Relaxed structures: P4/nmm BiOBr(001) on P-3m1 Sm2O2S(0001)

5 cells of BiOBr(001) on 6 of Sm2O2S(0001), with [100] along [11-20]; the film is strained by +3.0% and −0.9% in the plane and −1.1% along its normal. The learned potential PET-MAD placed the film on the substrate, for up to three pairs of terminations. DFT then relaxed up to 6 Å on each side of the interface, with the rest of the substrate held and the rest of the film rigid, and the same atoms of each slab alone.

The interface (30 Bi, 30 Br, 66 O, 18 S and 36 Sm atoms), relaxed in r2SCAN+rVV10:
180
Lattice="3.8919 0 0 0 20.223 0 0 0 56" pbc="T T F"
O 3.891 2.246 6.806
O 1.945 5.616 6.806
O 3.891 8.987 6.806
O 1.945 12.357 6.806
O 3.891 15.728 6.806
O 1.945 19.098 6.806
Sm 1.945 1.122 7.362
Sm 3.891 4.492 7.362
Sm 1.945 7.863 7.362
Sm 3.891 11.233 7.362
Sm 1.945 14.604 7.362
Sm 3.891 17.974 7.362
S 3.889 0.001 9.211
S 1.944 3.371 9.211
S 3.889 6.742 9.211
S 1.944 10.112 9.211
S 3.889 13.483 9.211
S 1.944 16.853 9.211
Sm 3.888 2.245 11.057
Sm 1.942 5.616 11.057
Sm 3.888 8.986 11.057
Sm 1.942 12.357 11.057
Sm 3.888 15.727 11.057
Sm 1.942 19.098 11.057
O 1.946 1.123 11.593
O 0 4.494 11.593
O 1.946 7.864 11.593
O 0 11.235 11.593
O 1.946 14.605 11.593
O 0 17.976 11.593
O 0 2.247 13.328
O 1.946 5.617 13.328
O 0 8.988 13.328
O 1.946 12.358 13.328
O 0 15.729 13.328
O 1.946 19.099 13.328
Sm 1.946 1.123 13.931
Sm 0 4.494 13.931
Sm 1.946 7.864 13.931
Sm 0 11.235 13.931
Sm 1.946 14.605 13.931
Sm 0 17.976 13.931
S 0 0 15.821
S 1.946 3.37 15.821
S 0 6.741 15.821
S 1.946 10.111 15.821
S 0 13.482 15.821
S 1.946 16.852 15.821
Sm 0 2.247 17.71
Sm 1.946 5.617 17.71
Sm 0 8.988 17.71
Sm 1.946 12.358 17.71
Sm 0 15.729 17.71
Sm 1.946 19.099 17.71
O 1.946 1.123 18.313
O 0 4.494 18.313
O 1.946 7.864 18.313
O 0 11.235 18.313
O 1.946 14.605 18.313
O 0 17.976 18.313
O 0 2.247 20.048
O 1.946 5.617 20.048
O 0 8.988 20.048
O 1.946 12.358 20.048
O 0 15.729 20.048
O 1.946 19.099 20.048
Sm 1.946 7.865 20.641
Sm 0 11.237 20.636
Sm 1.946 14.608 20.641
Sm 1.946 1.122 20.655
Sm 0 4.493 20.651
Sm 0 17.976 20.651
S 0.001 6.738 22.531
S 1.944 10.107 22.496
S 0.001 13.482 22.498
S 1.943 16.853 22.533
S 0.003 0.003 22.563
S 1.944 3.373 22.564
Sm 1.962 5.643 24.438
Sm 3.875 9.003 24.374
Sm 1.96 12.348 24.358
Sm 3.869 15.702 24.407
Sm 3.867 2.255 24.475
Sm 1.973 19.082 24.457
O 0.03 11.244 24.934
O 0.024 4.53 25.041
O 1.917 7.912 24.984
O 1.909 14.566 24.957
O 0.031 17.929 25.012
O 1.922 1.111 25.053
Br 2.963 2.841 27.801
Br 2.979 6.846 27.819
Br 3.042 15.048 27.836
Br 2.869 19.082 27.812
Br 2.864 10.939 27.859
Bi 1.022 0.841 29.34
Bi 0.965 4.886 29.347
Bi 1.016 8.93 29.383
Bi 0.991 12.972 29.398
Bi 0.987 17.017 29.368
O 2.936 0.84 30.601
O 0.999 2.859 30.562
O 2.948 4.878 30.604
O 1 6.895 30.571
O 2.938 8.923 30.616
O 0.985 10.947 30.586
O 2.943 12.975 30.622
O 1.011 15.004 30.581
O 2.947 17.022 30.612
O 0.988 19.051 30.567
Bi 2.941 2.853 31.801
Bi 2.94 6.878 31.817
Bi 2.943 10.941 31.837
Bi 2.942 15.018 31.831
Bi 2.945 19.062 31.808
Br 0.996 0.839 33.343
Br 0.996 4.883 33.343
Br 0.996 8.928 33.343
Br 0.996 12.973 33.343
Br 0.996 17.017 33.343
Br 2.942 2.861 35.878
Br 2.942 6.906 35.878
Br 2.942 10.95 35.878
Br 2.942 14.995 35.878
Br 2.942 19.039 35.878
Bi 0.997 0.839 37.407
Bi 0.997 4.883 37.407
Bi 0.997 8.928 37.407
Bi 0.997 12.973 37.407
Bi 0.997 17.017 37.407
O 0.996 2.861 38.621
O 0.996 6.905 38.621
O 0.996 10.95 38.621
O 0.996 14.994 38.621
O 0.996 19.039 38.621
O 2.942 0.839 38.658
O 2.942 4.883 38.658
O 2.942 8.928 38.658
O 2.942 12.972 38.658
O 2.942 17.017 38.658
Bi 2.942 2.861 39.873
Bi 2.942 6.906 39.873
Bi 2.942 10.95 39.873
Bi 2.942 14.995 39.873
Bi 2.942 19.04 39.873
Br 0.996 0.839 41.4
Br 0.996 4.883 41.4
Br 0.996 8.928 41.4
Br 0.996 12.973 41.4
Br 0.996 17.017 41.4
Br 2.942 2.861 43.935
Br 2.942 6.906 43.935
Br 2.942 10.95 43.935
Br 2.942 14.995 43.935
Br 2.942 19.039 43.935
Bi 0.993 0.842 45.456
Bi 0.993 4.887 45.456
Bi 0.993 8.931 45.456
Bi 0.993 12.976 45.456
Bi 0.993 17.021 45.456
O 2.938 0.842 46.706
O 0.992 2.861 46.667
O 2.938 4.887 46.706
O 0.992 6.906 46.667
O 2.938 8.931 46.706
O 0.992 10.951 46.667
O 2.938 12.976 46.706
O 0.992 14.995 46.667
O 2.938 17.02 46.706
O 0.992 19.04 46.667
Bi 2.935 2.858 47.911
Bi 2.935 6.902 47.911
Bi 2.935 10.947 47.911
Bi 2.935 14.992 47.911
Bi 2.935 19.036 47.911
Br 0.992 0.847 49.485
Br 0.992 4.891 49.485
Br 0.992 8.936 49.485
Br 0.992 12.98 49.485
Br 0.992 17.025 49.485

The strained slab of P4/nmm BiOBr(001) alone (30 Bi, 30 Br and 30 O atoms), relaxed in r2SCAN+rVV10:
90
Lattice="3.8919 0 0 0 20.223 0 0 0 35.84" pbc="T T F"
Br 2.944 2.863 7.076
Br 2.944 6.906 7.075
Br 2.944 10.951 7.075
Br 2.945 14.998 7.077
Br 2.945 19.045 7.078
Bi 0.997 0.833 8.649
Bi 0.997 4.876 8.648
Bi 0.997 8.92 8.648
Bi 0.997 12.965 8.647
Bi 0.998 17.013 8.647
O 2.946 0.835 9.895
O 1.001 2.861 9.854
O 2.946 4.878 9.894
O 1 6.904 9.855
O 2.946 8.923 9.893
O 1 10.948 9.854
O 2.946 12.968 9.892
O 1 14.995 9.851
O 2.947 17.015 9.893
O 1.001 19.04 9.853
Bi 2.947 2.861 11.104
Bi 2.946 6.905 11.104
Bi 2.947 10.949 11.103
Bi 2.947 14.995 11.102
Bi 2.947 19.04 11.104
Br 1.001 0.834 12.623
Br 1.001 4.878 12.623
Br 1.001 8.923 12.623
Br 1.001 12.967 12.623
Br 1.001 17.012 12.623
Br 2.947 2.856 15.158
Br 2.947 6.9 15.158
Br 2.947 10.945 15.158
Br 2.947 14.99 15.158
Br 2.947 19.034 15.158
Bi 1.001 0.834 16.687
Bi 1.001 4.878 16.687
Bi 1.001 8.923 16.687
Bi 1.001 12.967 16.687
Bi 1.001 17.012 16.687
O 2.947 0.833 17.938
O 1.001 2.856 17.902
O 2.947 4.878 17.938
O 1.001 6.9 17.902
O 2.947 8.923 17.938
O 1.001 10.945 17.902
O 2.947 12.967 17.938
O 1.001 14.989 17.902
O 2.947 17.012 17.938
O 1.001 19.034 17.902
Bi 2.947 2.856 19.153
Bi 2.947 6.901 19.153
Bi 2.947 10.945 19.153
Bi 2.947 14.99 19.153
Bi 2.947 19.035 19.153
Br 1.001 0.834 20.68
Br 1.001 4.878 20.68
Br 1.001 8.923 20.68
Br 1.001 12.967 20.68
Br 1.001 17.012 20.68
Br 2.947 2.856 23.215
Br 2.947 6.9 23.215
Br 2.947 10.945 23.215
Br 2.947 14.99 23.215
Br 2.947 19.034 23.215
Bi 0.998 0.837 24.737
Bi 0.998 4.882 24.737
Bi 0.998 8.926 24.737
Bi 0.998 12.971 24.737
Bi 0.998 17.015 24.737
O 0.996 2.856 25.947
O 0.996 6.901 25.947
O 0.996 10.945 25.947
O 0.996 14.99 25.947
O 0.996 19.035 25.947
O 2.943 0.837 25.986
O 2.943 4.881 25.986
O 2.943 8.926 25.986
O 2.943 12.971 25.986
O 2.943 17.015 25.986
Bi 2.94 2.853 27.192
Bi 2.94 6.897 27.192
Bi 2.94 10.942 27.192
Bi 2.94 14.986 27.192
Bi 2.94 19.031 27.192
Br 0.996 0.841 28.765
Br 0.996 4.886 28.765
Br 0.996 8.931 28.765
Br 0.996 12.975 28.765
Br 0.996 17.02 28.765
